Relaxed structures from a DFT study of these cases:
- an inhibitor layer of 1,2-ethanedithiol (bound by ethanedithiol + OH* → C2H5S2* + H2O) on amorphous Al2O3 with 7.2 OH per nm²
- a full inhibitor layer of 1,2-ethanedithiol (bound by ethanedithiol + OH* → C2H5S2* + H2O) on amorphous Al2O3 with 7.2 OH per nm²

They can include metastable forms and reference structures, such as a clean host or a free molecule. Learned potentials proposed many of the starting structures, and made any amorphous part.

A slab (Al36H14O61), relaxed in r2SCAN+rVV10 with the first 52 atoms held:
111
Lattice="10.3634 0 0 -0.0736 10.699 0 0 0 30" pbc="T T F"
H 0.559 4.656 6
H 9.607 0.713 6.199
H 5.632 10.403 6.731
O 0.467 5.129 6.829
O 9.748 10.666 6.761
H 9.216 6.821 7.071
O 5.081 10.394 7.52
H 5.85 3.325 7.611
H 1.074 0.032 7.696
O 8.667 6.339 7.703
O 9.895 2.857 7.856
O 7.309 9.059 7.923
O 7.394 1.112 8.008
O 5.21 2.731 8.013
O 2.407 3.369 8.13
Al 9.449 4.684 8.081
Al 1.776 5.05 8.104
O 2.843 6.349 8.106
Al 8.641 10.293 8.097
O 1.708 0.529 8.281
Al 1.059 2.227 8.485
Al 5.694 1.061 8.626
O 7.882 4.029 8.639
O 9.609 8.793 8.656
Al 8.473 2.212 8.85
Al 5.698 9.097 8.78
Al 8.071 7.672 8.858
O 3.776 9.044 9.201
Al 3.864 3.176 9.336
O 0.419 4.942 9.326
O 9.387 0.712 9.424
Al 3.141 7.388 9.432
O 4.031 1.361 9.509
O 6.329 7.542 9.528
Al 2.936 10.63 9.5
O 5.972 10.427 9.972
Al 6.879 4.149 10.114
O 0.801 2.328 10.245
O 5.134 4.168 10.174
Al 10.305 8.272 10.16
O 1.593 7.613 10.329
O 9.011 7.104 10.36
O 7.605 2.534 10.503
O 2.728 4.054 10.619
Al 0.226 0.58 10.739
O 4.096 6.629 10.674
Al 0.954 4.024 10.781
O 1.936 10.629 10.955
O 7.274 5.504 11.122
Al 5.875 6.843 11.183
O 9.971 9.604 11.252
Al 4.009 4.947 11.604
Al 5.888 10.124 11.643
Al 8.892 5.933 11.7
O 10.054 4.546 11.952
Al 8.016 1.817 12.088
Al 1.988 7.267 12.083
O 9.745 1.331 12.21
O 6.371 8.449 12.191
O 4.388 10.534 12.503
O 6.893 0.551 12.576
O 2.476 5.65 12.569
O 5.235 5.971 12.62
O 0.266 7.422 12.663
Al 2.551 10.396 12.688
O 4.513 3.569 12.771
Al 10.093 9.123 12.897
O 2.733 8.534 13.063
O 7.632 3.125 13.179
O 2.307 1.427 13.323
O 8.611 5.926 13.511
O 0.876 10.225 13.533
Al 0.396 1.205 13.711
Al 3.492 2.587 13.832
Al 6.012 3.331 13.784
Al 9.67 4.358 13.808
Al 7.061 8.506 13.871
Al 5.338 0.231 14.05
O 8.813 8.616 13.961
O 0.3 2.913 14.344
Al 2.266 5.353 14.312
Al 5.128 6.139 14.325
O 5.069 1.91 14.498
O 0.545 5.51 14.533
Al 9.956 7.037 14.459
H 1.245 3.249 14.66
O 2.62 3.737 14.799
O 6.488 7.144 14.805
O 6.617 9.99 14.787
O 9.395 0.92 14.922
O 6.045 4.714 14.918
O 3.492 6.566 14.879
Al 2.845 8.332 14.933
O 3.88 9.986 14.911
Al 7.641 5.626 15.093
O 0.982 8.04 15.174
O 8.654 4.135 15.343
Al 8.041 10.652 15.655
Al 9.169 2.51 15.862
O 8.853 6.738 15.942
H 3.887 10.051 15.883
H 0.848 8.339 16.082
H 8.567 7.584 16.346
O 7.605 1.56 16.361
O 3 8.607 16.694
O 8.481 9.418 16.793
H 7.016 1.764 17.087
O 10.115 2.461 17.291
H 3.078 7.859 17.284
H 0.301 3.199 17.546
H 8.992 9.665 17.565

A slab (Al36C4H22O59S4), relaxed in r2SCAN+rVV10 with the first 52 atoms held:
125
Lattice="10.3634 0 0 -0.0736 10.699 0 0 0 30" pbc="T T F"
H 0.559 4.656 6
H 9.607 0.713 6.199
H 5.632 10.403 6.731
O 0.467 5.129 6.829
O 9.748 10.666 6.761
H 9.216 6.821 7.071
O 5.081 10.394 7.52
H 5.85 3.325 7.611
H 1.074 0.032 7.696
O 8.667 6.339 7.703
O 9.895 2.857 7.856
O 7.309 9.059 7.923
O 7.394 1.112 8.008
O 5.21 2.731 8.013
O 2.407 3.369 8.13
Al 9.449 4.684 8.081
Al 1.776 5.05 8.104
O 2.843 6.349 8.106
Al 8.641 10.293 8.097
O 1.708 0.529 8.281
Al 1.059 2.227 8.485
Al 5.694 1.061 8.626
O 7.882 4.029 8.639
O 9.609 8.793 8.656
Al 8.473 2.212 8.85
Al 5.698 9.097 8.78
Al 8.071 7.672 8.858
O 3.776 9.044 9.201
Al 3.864 3.176 9.336
O 0.419 4.942 9.326
O 9.387 0.712 9.424
Al 3.141 7.388 9.432
O 4.031 1.361 9.509
O 6.329 7.542 9.528
Al 2.936 10.63 9.5
O 5.972 10.427 9.972
Al 6.879 4.149 10.114
O 0.801 2.328 10.245
O 5.134 4.168 10.174
Al 10.305 8.272 10.16
O 1.593 7.613 10.329
O 9.011 7.104 10.36
O 7.605 2.534 10.503
O 2.728 4.054 10.619
Al 0.226 0.58 10.739
O 4.096 6.629 10.674
Al 0.954 4.024 10.781
O 1.936 10.629 10.955
O 7.274 5.504 11.122
Al 5.875 6.843 11.183
O 9.971 9.604 11.252
Al 4.009 4.947 11.604
Al 5.897 10.127 11.645
Al 8.884 5.931 11.721
O 10.043 4.537 11.956
Al 8.032 1.819 12.086
Al 1.991 7.266 12.081
O 9.756 1.322 12.216
O 6.376 8.447 12.19
O 4.391 10.52 12.51
O 6.902 0.562 12.571
O 2.472 5.646 12.559
O 5.241 5.96 12.602
O 4.539 3.555 12.739
O 0.273 7.43 12.672
Al 2.548 10.386 12.694
Al 10.084 9.128 12.896
O 2.733 8.529 13.07
O 7.697 3.127 13.207
O 2.299 1.422 13.325
O 8.596 5.923 13.544
O 0.876 10.21 13.555
Al 0.389 1.191 13.722
Al 3.502 2.587 13.791
Al 6.04 3.327 13.764
Al 9.585 4.346 13.828
Al 7.07 8.484 13.868
O 8.815 8.623 13.963
Al 5.322 0.212 14.059
Al 2.255 5.352 14.3
Al 5.156 6.117 14.296
O 0.265 2.895 14.389
Al 9.955 7.011 14.431
O 5.077 1.902 14.461
O 0.533 5.475 14.521
H 1.197 3.258 14.653
O 2.644 3.738 14.771
O 3.516 6.557 14.836
O 6.483 7.142 14.815
O 6.598 9.969 14.783
O 9.368 0.903 14.924
O 6.031 4.688 14.901
Al 2.861 8.305 14.936
O 3.837 9.958 14.935
O 1.033 7.989 15.224
Al 7.6 5.637 15.341
O 8.646 4.129 15.43
Al 8.004 10.649 15.67
Al 9.156 2.483 15.884
O 8.932 6.797 15.949
H 3.787 10.257 15.87
H 0.96 7.839 16.178
H 8.659 7.654 16.342
O 7.551 1.569 16.353
H 1.945 2.272 16.351
H 1.456 0.592 16.688
H 5.429 8.132 16.674
H 4.36 2.37 16.844
O 8.411 9.429 16.839
H 4.401 5.77 16.98
C 1.584 1.59 17.119
H 7.002 1.726 17.126
S 3.089 8.36 17.321
C 4.834 7.829 17.535
H 9 9.702 17.547
S 4.291 1.24 17.571
S 6.645 5.647 17.734
S -0.013 2.225 17.773
C 4.926 6.326 17.757
C 2.612 1.542 18.237
H 7.266 6.703 18.289
H 5.231 8.353 18.407
H 4.489 6.045 18.715
H 2.625 2.476 18.796
H 2.422 0.721 18.929
